Relaxed structures: amorphous SiO2/HfO2 with an oxide layer of 50% Ho and 50% Sc

Each slab has the added oxide between SiO2 below and HfO2 above. Learned potentials melted, quenched and relaxed it. DFT then relaxed only its middle, for up to 12 steps.

A slab (Hf24Ho4O108Sc4Si24), relaxed in r2SCAN:
164
Lattice="10.5 0 0 0 10.5 0 0 0 30" pbc="T T F"
O 4.485 0.013 5.302
O 4.401 7.62 5.365
O 4.502 2.638 5.849
O 2.312 8.982 5.942
Si 3.951 9.093 5.901
O 3.802 5.15 6.044
Si 5.057 1.201 6.299
O 6.688 1.162 6.464
Si 4.222 6.594 6.646
O 2.048 3.235 6.677
Si 3.596 3.694 6.693
O 0.42 6.954 7.079
Si 1.615 8.083 7.152
O 10.227 4.294 7.302
O 8.996 0.065 7.351
O 5.656 6.439 7.388
O 4.698 9.013 7.365
O 8.428 6.353 7.578
O 2.917 7.122 7.56
Si 7.608 0.792 7.78
O 4.47 0.941 7.817
Si 0.862 3.185 7.777
Si 9.959 5.845 7.818
O 0.477 1.61 7.96
O 0.916 9.347 7.953
Si 10.395 0.1 8.213
O 4.059 3.789 8.24
Si 6.963 6.134 8.28
Si 5.059 10.08 8.513
O 6.933 4.547 8.571
O 8.03 2.126 8.652
O 6.671 10.283 8.679
O 1.39 3.783 9.204
O 10.307 6.057 9.362
Si 3.025 3.442 9.505
O 6.916 7.092 9.53
Si 7.547 3.393 9.588
O 9.998 0.083 9.756
O 3.019 1.88 9.941
O 4.149 10.04 9.924
O 8.812 3.999 10.481
O 2.119 6.769 10.474
O 3.696 4.283 10.7
Si 3.103 0.514 10.798
Si 0.557 6.337 10.754
O 6.658 2.864 10.854
O 4.801 7.053 10.98
Si 6.408 7.347 11.039
Si 10.437 0.658 11.197
O 1.554 0.141 11.292
O 0.077 2.265 11.395
O 6.911 8.847 11.356
O 0.586 4.897 11.546
Si 3.287 7.129 11.54
O 10.29 7.44 11.599
Si 9.966 3.748 11.651
O 9.112 0.195 12.037
O 7.252 6.323 12.013
Ho 6.988 0.779 12.095
O 3.868 0.851 12.242
Si 3.727 4.365 12.301
O 3.046 8.496 12.291
Sc 7.177 4.271 12.575
Ho 8.69 8.304 12.587
O 3.174 5.874 12.675
O 2.768 3.181 12.872
O 9.213 3.895 13.095
O 5.149 4.403 13.067
Si 3.212 1.737 13.473
O 6.874 2.445 13.57
O 6.612 9.911 13.631
O 10.33 9.293 13.778
Ho 2.087 9.212 13.984
O 5.714 7.375 14.112
O 1.97 0.998 14.252
Si 5.67 8.991 14.511
Sc 4.173 6.123 14.633
O 4.148 1.963 14.749
O 4.18 9.501 14.922
O 2.541 7.263 14.982
O 8.656 7.85 15.012
O 7.332 4.837 15.083
Hf 5.885 2.993 15.226
Si 9.649 9.146 15.23
Sc 9.539 4.162 15.375
O 0.072 5.763 15.445
O 4.134 4.307 15.516
O 6.264 1.106 15.924
Hf 6.998 6.801 15.916
O 8.827 10.383 15.866
O 6.382 8.79 15.985
O 0.569 9.045 16.085
Hf 2.217 1.881 16.214
O 0.663 3.121 16.158
Hf 1.222 6.965 16.404
O 5.089 6.361 16.53
Si 7.659 0.728 16.616
O 8.343 2.181 16.919
Ho 4.758 9.621 17.157
O 3.794 0.982 17.431
O 6.03 3.642 17.404
O 9.301 4.647 17.542
Hf 4.292 4.674 17.497
O 1.281 0.869 17.666
O 2.799 3.251 17.668
O 2.322 5.932 17.743
O 2.561 8.724 17.69
O 7.424 6.978 17.879
O 10.315 7.655 17.873
O 7.175 10.373 17.957
Sc 0.721 3.865 18.255
Hf 0.758 9.506 18.314
Hf 7.888 3.321 18.553
O 4.913 8.154 18.741
Hf 9.183 6.318 18.804
Hf 3.126 1.64 19.179
Hf 3.096 7.394 19.184
O 4.412 5.644 19.348
O 9.798 2.736 19.418
O 7.579 5.088 19.539
O 0.281 5.368 19.62
Hf 6.125 6.738 19.64
O 9.629 9.993 19.723
O 7.155 1.865 19.816
O 1.868 3.275 19.935
Hf 7.667 10.289 19.853
O 1.392 8.411 19.952
O 4.487 2.965 20.086
O 1.68 0.687 20.334
O 7.134 8.412 20.413
O 4.292 0.511 20.462
O 9.457 7.287 20.695
Hf 0.404 2.258 21.042
O 3.867 7.599 21.039
Hf 3.248 3.961 21.414
Hf 5.871 2.159 21.475
Hf 0.14 9.184 21.54
Hf 0.201 5.811 21.617
O 6.449 6.186 21.587
O 6.762 0.194 21.728
O 2.218 5.564 21.873
Hf 3.121 0.473 22.108
O 10.311 3.898 22.154
Hf 7.983 7.516 22.189
O 10.27 0.73 22.25
O 2.369 2.401 22.28
O 7.791 2.605 22.446
O 5.003 4.025 22.382
O 1.836 9.528 22.411
O 0.749 7.439 22.659
Hf 2.84 7.597 22.663
O 8.926 9.195 22.807
O 4.837 1.216 22.932
O 9.047 5.938 22.895
Hf 5.877 9.781 23.345
Hf 8.559 0.854 23.366
Hf 5.645 5.738 23.405
O 3.957 9.329 23.363
O 6.443 7.809 23.515
Hf 8.683 3.981 23.58
O 3.89 6.47 23.907
O 7.029 4.739 24.379
O 7.117 0.162 24.536
O 9.282 2.325 24.485

A slab (Hf24Ho4O108Sc4Si24), relaxed in r2SCAN:
164
Lattice="10.5 0 0 0 10.5 0 0 0 29" pbc="T T F"
O 0.985 2.749 5.207
O 1.237 5.369 5.333
O 4.037 5.784 5.405
O 2.121 0.061 5.581
O 10.129 0.573 5.582
O 2.299 7.861 5.559
O 9.185 4.072 5.789
Si 1.067 1.28 5.916
Si 0.334 4.105 5.904
O 6.572 4.59 5.892
Si 2.515 6.272 5.881
O 8.583 8.67 5.886
O 7.373 2.01 5.969
O 6.233 7.219 5.952
Si 5.492 5.781 6.218
Si 7.741 3.559 6.42
O 6.373 9.893 6.426
Si 1.964 9.177 6.456
Si 9.562 9.841 6.494
Si 7.108 8.425 6.585
Si 7.122 0.737 6.984
O 0.416 9.106 7.006
O 8.574 0.166 7.511
O 1.441 1.63 7.485
O 0.587 4.054 7.505
O 2.531 6.176 7.499
O 5.068 5.57 7.779
O 2.905 9.26 7.782
O 3.155 3.699 8.049
O 7.752 3.458 8.076
O 7.347 8.009 8.145
O 6.284 1.317 8.24
Si 1.657 3.068 8.221
Si 3.575 5.255 8.333
Si 6.822 2.606 9.138
Si 2.882 9.393 9.407
Si 7.561 8.266 9.725
O 1.434 2.926 9.773
O 1.371 9.827 9.753
O 5.699 3.527 9.915
O 3.234 5.473 9.87
O 8.075 9.782 9.932
O 0.707 6.648 10.154
O 7.756 1.901 10.259
O 8.707 7.279 10.299
O 3.067 7.948 10.271
O 4.014 10.162 10.272
Si 2.257 6.546 10.546
O 6.219 8.037 10.579
Si 8.428 0.567 10.812
O 10.064 0.734 10.897
Si 10.04 7.178 11.179
Si 0.681 10.055 11.19
Si 5.204 3.832 11.486
Sc 4.841 8.847 11.545
O 9.63 3.607 11.556
Ho 0.946 2.54 11.675
O 0.026 8.663 11.715
O 4.038 2.815 11.919
O 4.753 5.37 12.026
O 2.241 6.146 12.102
O 1.688 0.364 12.166
O 8.082 0.229 12.334
O 6.619 3.675 12.259
O 9.812 6.173 12.438
Si 9.831 4.573 12.791
O 5.573 10.33 12.88
Ho 3.629 1.011 13.036
Si 3.592 6.01 12.974
O 3.888 7.654 13.311
O 0.769 4.031 13.401
Si 7.019 0.3 13.543
Si 7.094 3.459 13.771
O 8.603 4.257 13.904
O 7.034 1.861 14.034
O 3.356 5.264 14.368
O 2.582 2.14 14.495
O 3.277 9.953 14.626
Si 3.233 8.338 14.799
O 7.572 9.97 14.783
O 6.238 4.157 14.888
O 1.739 7.885 15.217
Hf 1.799 3.977 15.274
O 0.248 5.185 15.733
Ho 5.064 5.529 15.936
O 4.228 7.673 15.893
O 0.46 10.193 15.905
Sc 2.088 0.778 15.975
Hf 8.765 5.122 15.989
O 7.234 6.441 16.034
Sc 9.014 10.25 16.091
O 0.772 2.519 16.297
O 8.383 3.323 16.641
O 3.471 3.909 16.714
Hf 0.886 8.41 16.994
O 9.275 8.541 16.963
O 2.601 9.587 17.371
Sc 7.48 7.572 17.749
O 9.107 0.97 17.822
O 5.701 1.411 17.83
O 9.066 6.043 17.788
O 5.868 8.901 17.79
O 5.359 6.404 17.918
O 2.182 6.987 17.946
O 2.32 1.605 17.995
Hf 4.068 8.082 18.003
Hf 7.469 2.423 18.174
Hf 0.228 2.542 18.223
Hf 4.133 2.72 18.294
O 6.054 3.817 18.513
O 0.861 4.308 18.841
O 0.553 9.438 18.987
O 9.011 3.413 19.168
Hf 2.305 0.076 19.409
O 7.86 9.073 19.391
Ho 5.861 10.33 19.441
O 3.739 4.258 19.528
Hf 2.193 5.685 19.487
Hf 9.39 5.329 19.554
Hf 5.541 5.402 19.598
O 3.859 9.341 19.589
Hf 9.288 10.323 19.577
O 0.495 1.38 19.933
O 7.464 6.239 19.891
O 7.573 1.284 19.958
O 3.939 1.447 19.974
O 3.971 6.75 20.006
O 0.442 6.563 20.085
O 2.223 0.173 21.66
O 5.732 0.177 21.658
O 9.233 0.176 21.654
O 2.221 5.425 21.662
O 5.731 5.43 21.658
O 9.228 5.429 21.665
O 5.735 7.953 21.849
O 2.226 2.697 21.86
O 5.729 2.701 21.85
O 9.227 2.704 21.852
O 2.236 7.95 21.857
O 9.238 7.951 21.857
Hf 0.475 1.583 22.143
Hf 3.979 1.586 22.146
Hf 7.48 1.585 22.139
Hf 3.985 6.837 22.144
Hf 7.485 6.836 22.145
Hf 0.485 6.834 22.151
Hf 2.227 4.169 23.245
Hf 5.73 4.17 23.239
Hf 9.227 4.169 23.245
Hf 2.236 9.419 23.246
Hf 5.738 9.419 23.241
Hf 9.238 9.422 23.241
O 0.479 0.208 23.615
O 3.982 0.21 23.614
O 7.489 0.21 23.609
O 0.479 5.458 23.622
O 3.977 5.46 23.612
O 7.476 5.462 23.617
O 0.473 3.017 23.672
O 3.981 3.021 23.671
O 7.477 3.02 23.668
O 0.49 8.266 23.678
O 3.991 8.269 23.672
O 7.484 8.269 23.67

A slab (Hf24Ho4O108Sc4Si24), relaxed in r2SCAN:
164
Lattice="10.5 0 0 0 10.5 0 0 0 29" pbc="T T F"
O 3.092 10.142 5.238
O 5.09 1.649 5.255
O 2.459 2.173 5.271
O 7.808 2.2 5.52
O 2.63 7.328 5.545
Si 3.602 1.123 5.74
O 10.441 2.784 5.835
O 6.095 4.151 5.782
O 2.141 4.635 5.928
O 9.418 0.23 5.998
Si 6.279 2.517 5.972
O 0.182 6.115 5.99
Si 3.26 8.761 6.088
Si 1.507 3.139 6.167
Si 9.194 1.832 6.297
Si 1.749 6.162 6.321
O 4.846 8.746 6.311
O 8.343 5.433 6.427
O 9.32 8.074 6.555
O 6.265 6.781 6.727
Si 6.777 5.261 6.772
O 7.219 9.412 6.85
Si 9.443 6.507 6.926
Si 8.832 9.543 6.951
Si 6.088 8.315 7.217
O 3.617 1.126 7.371
O 6.202 2.205 7.571
O 2.619 8.9 7.566
O 1.699 2.822 7.762
O 8.988 1.961 7.921
O 1.749 6.509 7.928
O 6.53 4.688 8.272
Si 3.077 2.262 8.398
O 9.324 9.931 8.45
O 4.138 3.494 8.498
Si 5.746 3.326 8.649
O 9.465 6.393 8.558
Si 2.61 7.685 8.64
O 5.972 8.357 8.85
O 3.969 6.852 8.954
Si 8.483 2.197 9.457
O 1.323 7.853 9.738
O 2.776 1.649 9.834
O 6.883 2.692 9.808
Si 10.242 7.259 9.836
Si 5.098 7.55 9.975
Si 9.624 10.079 9.977
O 9.576 3.197 10.139
O 0.651 0.056 10.166
O 8.568 0.792 10.352
O 9.434 8.564 10.487
O 5.811 6.41 10.844
Si 1.762 0.957 10.888
O 4.363 8.703 10.886
O 9.941 6.198 10.998
O 5.325 0.649 11.593
O 0.926 2.045 11.723
Si 10.115 3.029 11.689
O 2.738 0.125 11.874
Si 4.275 10.003 11.896
Sc 6.655 2.094 12.085
O 6.113 4.009 12.234
Si 5.632 5.566 12.299
O 0.24 4.318 12.439
O 8.806 2.515 12.47
Si 10.427 5.92 12.497
O 4.034 5.562 12.598
O 1.237 6.732 12.858
O 6.364 6.427 13.449
O 4.344 9.427 13.465
O 9.299 6.098 13.687
O 7.029 1.114 13.779
Sc 2.728 6.055 13.864
O 1.835 9.815 14.418
O 0.639 2.215 14.516
Sc 2.395 1.242 14.599
Ho 8.846 2.018 14.615
O 4.331 2.006 14.711
Si 3.254 9.116 14.666
O 3.312 7.569 15.142
Si 9.524 5.605 15.215
Sc 5.93 0.685 15.33
O 2.829 4.53 15.264
O 9.419 3.977 15.446
Ho 6.395 7.216 15.364
O 0.59 5.773 15.636
Hf 1.058 3.703 15.814
Hf 4.848 3.672 15.814
O 6.662 9.32 15.8
O 6.641 2.717 15.892
O 3.731 10.027 15.976
O 5.032 5.683 16.102
O 8.369 6.255 16.182
O 2.289 2.137 16.389
O 8.5 0.981 16.48
Ho 3.115 6.133 17.237
O 4.083 3.536 17.646
Hf 2.613 9.481 17.616
O 6.161 0.838 17.73
O 1.517 7.741 17.701
Ho 7.715 9.691 17.695
Hf 7.665 2.344 17.782
O 1.159 0.484 17.904
O 1.412 4.088 17.858
O 6.561 4.197 17.929
O 6.859 7.457 17.928
O 4.077 8.176 18.112
Hf 7.879 5.683 18.177
O 9.065 3.811 18.328
Hf 2.534 2.201 18.367
O 3.565 0.382 18.664
O 9.551 9.044 18.873
O 8.682 1.03 19.006
O 4.215 5.844 19.155
O 9.521 6.122 19.211
Hf 10.435 0.342 19.442
Hf 5.177 4.104 19.428
Hf 0.171 4.32 19.429
Hf 5.458 7.519 19.381
Hf 0.415 7.635 19.378
Hf 5.295 0.811 19.527
O 1.043 2.37 19.845
O 6.28 9.439 19.816
O 6.573 2.429 19.863
O 3.968 2.494 19.869
O 6.689 5.823 19.944
O 1.418 5.87 19.95
O 1.447 9.331 19.958
O 0.166 0.633 21.567
O 5.416 0.628 21.579
O 0.161 4.129 21.567
O 5.411 4.123 21.581
O 0.164 7.631 21.569
O 5.413 7.619 21.58
O 2.695 0.628 21.763
O 7.944 0.626 21.772
O 2.691 4.132 21.765
O 7.938 4.123 21.78
O 2.693 7.631 21.765
O 7.941 7.625 21.776
Hf 1.578 2.379 22.046
Hf 1.577 5.88 22.049
Hf 1.578 9.38 22.049
Hf 6.827 2.373 22.067
Hf 6.827 5.874 22.067
Hf 6.83 9.375 22.063
Hf 4.161 0.626 23.159
Hf 9.419 0.627 23.158
Hf 4.16 4.128 23.161
Hf 9.419 4.124 23.159
Hf 4.16 7.627 23.161
Hf 9.417 7.626 23.159
O 0.214 2.379 23.524
O 5.457 2.374 23.54
O 0.213 5.878 23.525
O 5.458 5.872 23.54
O 0.212 9.382 23.524
O 5.456 9.376 23.53
O 3.014 2.379 23.576
O 8.271 2.373 23.592
O 3.014 5.881 23.58
O 8.273 5.878 23.589
O 3.014 9.378 23.583
O 8.271 9.378 23.589

A slab (Hf24Ho4O108Sc4Si24), relaxed in r2SCAN:
164
Lattice="10.5 0 0 0 10.5 0 0 0 29" pbc="T T F"
O 4.387 8.602 5.285
O 2.157 7.042 5.425
O 7.006 9.18 5.45
O 1.742 9.541 5.503
O 4.971 0.527 5.695
O 9.665 8.575 5.713
Si 2.89 8.423 5.861
Si 5.517 9.542 6.002
O 5.868 2.868 6.14
O 10.315 5.756 6.105
O 10.125 0.453 6.233
O 2.182 4.626 6.165
O 7.888 6.806 6.209
O 8.047 4.34 6.309
Si 8.16 8.385 6.284
Si 0.329 9.527 6.323
O 3.144 2.26 6.448
Si 1.388 6 6.402
Si 4.702 1.822 6.606
O 0.4 2.81 6.623
Si 8.85 5.644 6.773
Si 1.938 3.24 6.928
Si 7.188 3.207 7.031
Si 9.874 1.693 7.204
O 8.286 2.009 7.187
O 3.113 8.473 7.477
O 5.635 9.435 7.615
O 1.496 6.551 7.934
O 8.072 8.752 7.878
O 0.643 9.047 7.86
O 4.987 1.571 8.199
O 8.966 5.626 8.397
Si 1.843 8.073 8.402
O 1.97 3.516 8.512
O 6.578 3.609 8.501
O 10.328 1.296 8.689
Si 6.776 9.222 8.742
Si 5.48 2.698 9.296
O 7.129 0.141 9.414
Si 0.834 2.515 9.423
O 4.291 3.725 9.74
O 10.223 3.725 9.793
Si 9.458 5.107 9.824
O 2.225 8.213 9.934
O 6.366 8.15 9.899
O 1.461 1.737 10.648
O 6.121 2.143 10.629
O 3.658 6.094 10.756
Si 7.717 0.248 10.929
O 9.171 10.009 10.851
Si 4.03 4.536 11.107
O 9.238 5.87 11.149
Si 3.136 7.572 11.098
Si 6.003 8.413 11.487
O 4.362 8.493 11.561
O 6.663 9.847 11.846
O 8.154 1.496 11.887
O 2.733 3.981 11.925
O 5.367 4.492 12.047
Hf 10.131 0.364 12.342
O 2.044 7.427 12.318
Sc 2.558 1.865 12.452
O 6.529 7.273 12.515
Hf 6.098 2.538 12.61
O 4.491 1.594 12.655
O 1.639 10.186 12.669
O 10.188 8.625 12.907
O 0.528 2.125 13.028
Si 1.279 8.674 13.187
Ho 8.686 6.881 13.273
Ho 1.877 5.378 13.427
Sc 5.624 5.788 13.861
O 9.45 0.446 14.237
O 7.193 1.903 14.264
O 7.501 5.252 14.272
O 10.339 5.861 14.264
O 3.662 5.458 14.394
O 2.677 2.455 14.494
O 5.497 3.771 14.542
O 1.745 8.263 14.645
Si 7.976 0.637 14.906
O 6.968 9.857 14.89
Hf 0.654 2.231 14.979
O 9.461 3.506 15.28
O 1.342 4.24 15.378
O 8.309 7.675 15.379
Sc 7.276 3.578 15.503
O 5.64 7.461 15.542
Si 10.33 4.869 15.557
Hf 3.771 3.744 15.689
Si 6.933 8.45 15.707
O 1.282 0.85 16.232
O 8.332 1.123 16.387
Ho 1.685 9.239 16.475
O 5.188 2.476 16.741
O 10.106 5.452 17.021
O 3.978 5.444 17.091
O 6.973 8.773 17.358
O 2.914 3.286 17.508
O 3.505 8.499 17.542
O 10.452 8.533 17.49
O 7.447 3.578 17.563
Hf 5.034 6.985 17.637
Ho 8.804 7.077 17.593
O 6.852 6.111 17.665
O 10.426 2.785 17.873
Sc 1.755 1.854 18.119
Hf 8.587 1.967 18.147
Si 5.173 1.901 18.253
O 3.919 0.887 18.574
O 6.537 1.017 18.598
O 1.549 10.464 18.674
O 8.954 0.243 19.139
Hf 3.337 4.574 19.063
O 1.638 5.551 19.09
Hf 0.003 4.458 19.169
Hf 7 4.737 19.176
Hf 7.103 9.642 19.211
O 8.835 5.623 19.317
Hf 10.488 9.353 19.282
Hf 3.351 9.518 19.254
O 5.181 3.104 19.424
O 5.038 5.779 19.384
O 8.635 8.299 19.629
O 5.274 8.648 19.57
O 1.719 3.059 19.769
O 8.612 3.144 19.798
O 1.74 8.334 19.806
O 3.452 4.302 21.36
O 6.954 4.299 21.359
O 10.451 4.302 21.358
O 3.458 9.548 21.355
O 6.953 9.551 21.357
O 10.46 9.553 21.354
O 3.455 1.774 21.545
O 6.95 1.774 21.55
O 6.957 7.021 21.547
O 10.452 1.776 21.552
O 3.453 7.023 21.555
O 10.449 7.025 21.553
Hf 1.703 2.892 21.838
Hf 5.202 2.893 21.84
Hf 8.701 2.891 21.84
Hf 1.702 8.139 21.838
Hf 5.205 8.139 21.839
Hf 8.702 8.141 21.838
Hf 3.455 0.304 22.936
Hf 6.951 0.306 22.941
Hf 10.454 0.304 22.938
Hf 3.449 5.553 22.945
Hf 6.953 5.555 22.942
Hf 10.448 5.554 22.944
O 1.7 4.258 23.314
O 5.199 4.261 23.315
O 8.7 4.261 23.314
O 1.707 9.508 23.309
O 5.206 9.511 23.311
O 8.706 9.514 23.306
O 1.706 1.45 23.362
O 5.2 1.454 23.368
O 8.7 1.454 23.367
O 1.696 6.7 23.368
O 5.205 6.702 23.366
O 8.698 6.706 23.373

A slab (Hf24Ho4O108Sc4Si24), relaxed in r2SCAN:
164
Lattice="10.5 0 0 0 10.5 0 0 0 29" pbc="T T F"
O 2.104 0.169 5.416
O 1.002 2.716 5.353
O 2.278 7.878 5.375
O 9.487 4.816 5.47
O 1.642 5.239 5.482
O 3.65 2.209 5.618
O 10.461 9.365 5.677
Si 0.465 4.179 5.895
Si 2.14 1.703 5.968
Si 1.547 9.244 5.957
O 7.857 9.764 6.024
O 6.905 5.936 6.118
O 4.192 6.049 6.06
Si 2.596 6.413 6.08
O 9.032 7.354 6.061
O 5.622 3.816 6.217
Si 8.516 5.862 6.331
O 6.033 1.217 6.39
Si 9.152 8.893 6.489
Si 4.952 2.414 6.566
Si 5.515 5.344 6.733
Si 6.982 0.121 7.092
O 0.287 3.91 7.485
O 2.01 1.713 7.604
O 2.138 6.531 7.635
O 1.738 9.137 7.56
O 8.753 5.523 7.895
O 6.092 9.52 7.922
O 8.085 0.843 8.075
O 4.447 2.524 8.116
O 9.304 9.105 8.124
O 5.449 5.414 8.369
O 3.814 0.083 8.484
Si 2.284 7.912 8.457
Si 3.244 1.565 8.646
Si 9.769 4.477 8.585
O 3.886 8.082 8.706
Si 4.805 9.402 8.893
Si 8.967 10.371 9.08
O 8.936 3.459 9.49
O 0.052 5.532 9.555
O 1.5 7.803 9.846
O 10.255 0.355 9.87
Si 5.328 5.004 9.929
O 2.745 1.784 10.147
O 6.386 3.795 10.21
O 8.012 9.752 10.255
O 5.375 9.31 10.44
O 3.821 4.713 10.483
Si 0.56 6.647 10.596
Si 7.934 3.849 10.712
O 5.896 6.233 10.82
Si 6.826 9.364 11.232
O 8.278 5.397 11.299
O 1.506 5.747 11.54
O 10.157 7.638 11.476
Si 2.936 1.06 11.592
Ho 0.269 9.707 11.552
O 2.614 9.958 11.646
Si 3.005 5.22 11.842
O 8.199 2.867 11.912
Si 7.036 6.34 11.956
O 7.161 7.976 12.015
O 4.418 1.544 12.058
O 6.646 0.043 12.315
O 1.706 1.575 12.545
O 3.796 6.387 12.564
O 2.721 3.97 12.871
Ho 3.873 8.435 12.961
Si 5.536 0.963 13.096
O 9.575 0.122 13.188
O 0.002 3.448 13.287
Si 1.534 2.973 13.395
O 7.04 5.605 13.398
Sc 8.636 2.111 13.615
Sc 9.151 5.041 13.581
O 6.424 2.047 13.904
O 4.707 10.423 14.008
O 10.183 6.373 14.515
O 5.278 7.81 14.455
O 2.452 8.341 14.583
Si 9.409 10.19 14.774
O 1.99 2.595 14.909
O 8.398 3.725 14.874
Ho 6.217 3.945 15.077
O 8.029 9.486 15.099
O 0.257 9.436 15.261
O 9.37 1.231 15.411
Sc 6.076 9.305 15.384
O 4.542 5.196 15.635
Hf 0.871 7.417 15.562
Ho 2.314 10.455 15.623
O 4.43 2.637 16.016
Sc 4.179 7.117 15.99
Hf 2.874 4.069 16.128
O 2.276 6.106 16.226
O 4.176 9.505 16.217
O 0.915 3.804 17.017
O 6.076 7.959 17.031
Hf 9.961 2.228 17.072
O 1.022 1.015 17.187
O 6.532 3.68 17.334
O 0.277 7.454 17.519
O 2.147 9.248 17.527
O 5.96 0.491 17.597
Hf 4.924 2.372 17.887
O 8.869 1.06 18.246
O 3.223 3.758 18.171
O 3.976 7.364 18.242
Hf 4.36 9.562 18.155
O 3.525 0.965 18.448
O 9.343 3.665 18.53
O 8.2 6.15 18.683
Hf 6.49 7.36 18.841
Hf 1.282 3.985 18.935
Hf 2.151 7.682 18.94
O 8.17 8.83 18.853
Hf 1.678 0.274 19.003
Hf 7.34 0.275 19.047
Hf 7.481 4.162 19.014
Hf 9.614 7.517 19.049
O 6.295 2.257 19.528
O 0.787 5.909 19.541
O 0.861 2.152 19.563
O 5.928 5.565 19.57
O 0.464 9.087 19.6
O 5.834 9.2 19.584
O 3.053 9.275 19.743
O 7.199 0.45 21.192
O 1.952 0.454 21.204
O 1.956 3.951 21.211
O 7.202 3.957 21.195
O 1.953 7.446 21.204
O 7.201 7.448 21.199
O 4.673 0.442 21.393
O 9.928 0.452 21.394
O 4.678 3.945 21.401
O 9.929 3.949 21.398
O 4.676 7.443 21.399
O 9.927 7.45 21.392
Hf 0.546 2.2 21.693
Hf 5.789 2.194 21.676
Hf 0.547 5.7 21.689
Hf 5.795 5.695 21.687
Hf 0.544 9.199 21.684
Hf 5.79 9.195 21.682
Hf 3.208 0.441 22.789
Hf 8.456 0.449 22.778
Hf 3.211 3.942 22.794
Hf 8.456 3.949 22.781
Hf 3.208 7.441 22.79
Hf 8.459 7.449 22.781
O 7.164 2.201 23.144
O 1.917 2.194 23.168
O 4.36 2.189 23.212
O 9.604 2.198 23.214
O 1.916 5.701 23.166
O 4.36 5.691 23.217
O 7.166 5.7 23.16
O 9.606 5.701 23.208
O 1.917 9.198 23.156
O 4.359 9.191 23.214
O 7.165 9.205 23.15
O 9.606 9.199 23.207

A slab (Hf24Ho4O108Sc4Si24), relaxed in r2SCAN:
164
Lattice="10.5 0 0 0 10.5 0 0 0 29" pbc="T T F"
O 3.56 4.599 5.253
O 1.228 3.155 5.456
O 6.222 5.467 5.507
O 5.62 2.829 5.58
O 1.014 5.761 5.606
O 0.452 0.403 5.851
Si 5.069 4.354 5.9
Si 2.032 4.522 5.905
O 8.871 6.285 5.921
O 6.392 0.08 5.964
O 6.923 8.059 6.029
O 0.21 8.219 6.111
Si 7.275 6.494 6.262
Si 0.953 1.858 6.417
Si 10.4 6.647 6.407
Si 6.131 1.59 6.532
Si 7.186 9.444 6.843
Si 10.399 9.663 6.784
O 2.431 1.623 7.027
O 8.786 9.761 6.954
O 7.603 1.926 7.091
O 10.278 2.245 7.471
O 4.848 4.446 7.507
O 2.263 4.556 7.517
O 5.017 1.381 7.685
O 8.531 4.134 7.846
O 7.056 6.276 7.854
Si 8.781 2.547 7.978
O 0.083 6.417 8.017
Si 3.51 1.493 8.219
O 0.661 9.747 8.229
O 6.623 9.384 8.378
Si 3.548 4.322 8.476
Si 7.683 5.137 8.785
O 3.064 0.186 9.028
O 3.448 2.837 9.123
O 8.666 2.101 9.537
Si 10.237 6.336 9.573
O 3.584 5.38 9.683
Si 0.74 9.127 9.741
O 6.586 4.536 9.796
O 8.741 5.809 9.818
Si 6.439 9.48 9.978
O 10.307 7.858 10.099
O 2.265 8.553 10.067
O 0.757 5.282 10.245
O 4.859 9.224 10.294
Si 3.359 9.747 10.294
O 6.752 0.522 10.389
O 0.395 10.349 10.7
Si 7.857 1.589 10.847
O 7.224 8.461 10.913
Si 3.848 5.434 11.271
Si 6.516 4.266 11.41
O 1.027 2.875 11.481
O 7.096 2.793 11.612
Si 0.944 4.461 11.63
O 4.925 4.312 11.725
O 4.329 6.889 11.737
O 2.998 10.338 11.772
Sc 1.241 0.972 11.945
O 8.849 1.005 11.989
O 2.504 4.932 12.128
O 7.228 5.352 12.399
Ho 6.419 7.51 12.59
O 10.443 5.09 12.72
Sc 3.193 8.308 12.927
Si 8.995 1.165 13.595
O 0.181 1.197 13.755
Sc 8.865 5.529 13.759
O 1.388 8.759 13.779
O 4.93 8.459 13.95
O 8.503 2.633 14.086
O 3.054 6.685 14.076
O 8.035 7.343 14.118
Hf 2.761 4.758 14.389
O 8.398 10.432 14.438
O 1.34 3.423 14.636
O 4.464 3.86 14.713
Si 0.934 1.929 15.083
Si 1.056 8.452 15.325
Sc 8.731 8.722 15.413
O 2.217 1.072 15.451
O 9.319 4.786 15.616
O 0.007 7.157 15.606
Ho 4.243 7.442 15.77
O 6.409 2.439 15.892
Hf 8.35 3.027 16.033
Si 5.452 3.722 15.968
O 0.051 9.581 16.001
O 10.16 2.019 16.139
O 6.548 4.971 16.051
O 2.91 5.496 16.216
O 2.468 8.575 16.169
Ho 3.072 0.045 17.158
Hf 10.053 5.714 17.262
O 5.039 9.141 17.328
O 8.057 9.384 17.341
O 4.764 3.907 17.474
Ho 9.921 0.357 17.657
O 8.034 1.559 17.692
O 8.269 6.732 17.659
O 4.799 1.235 17.807
O 4.773 6.543 17.873
O 1.236 6.79 17.894
Hf 6.454 0.059 17.989
O 1.401 1.106 18.036
O 8.531 4.189 17.994
O 0.912 4.262 18.096
Hf 6.597 5.428 18.109
Hf 2.775 5.397 18.168
O 2.932 9.137 19.021
Hf 4.709 2.648 19.25
Hf 4.715 8.103 19.214
Hf 8.335 8.063 19.233
O 10.087 9.234 19.165
Hf 1.408 2.594 19.294
Hf 8.097 2.739 19.357
O 3.079 3.893 19.432
Hf 1.233 8.079 19.386
O 6.412 3.961 19.463
O 6.503 9.245 19.488
O 6.524 1.409 19.747
O 9.951 1.854 19.69
O 6.603 6.734 19.718
O 3.028 6.714 19.796
O 9.927 6.741 19.784
O 3.094 1.48 19.868
O 1.26 2.657 21.429
O 4.763 2.661 21.426
O 8.255 2.664 21.43
O 1.276 7.907 21.422
O 4.77 7.91 21.422
O 8.262 7.911 21.428
O 1.265 0.131 21.618
O 4.769 0.134 21.617
O 8.267 0.134 21.62
O 1.269 5.379 21.621
O 4.769 5.382 21.624
O 8.269 5.385 21.631
Hf 3.017 1.248 21.906
Hf 10.016 1.247 21.911
Hf 6.517 1.253 21.909
Hf 3.021 6.498 21.908
Hf 6.517 6.501 21.914
Hf 10.021 6.495 21.911
Hf 1.267 3.911 23.014
Hf 4.766 3.911 23.014
Hf 8.264 3.912 23.018
Hf 1.271 9.159 23.006
Hf 4.77 9.163 23.006
Hf 8.268 9.164 23.011
O 3.016 2.617 23.381
O 6.51 2.619 23.387
O 10.011 2.615 23.384
O 3.015 5.061 23.439
O 6.515 5.062 23.443
O 10.021 5.057 23.444
O 3.024 7.868 23.379
O 6.514 7.87 23.386
O 10.026 7.866 23.378
O 3.018 10.31 23.431
O 6.52 10.313 23.434
O 10.019 10.306 23.437
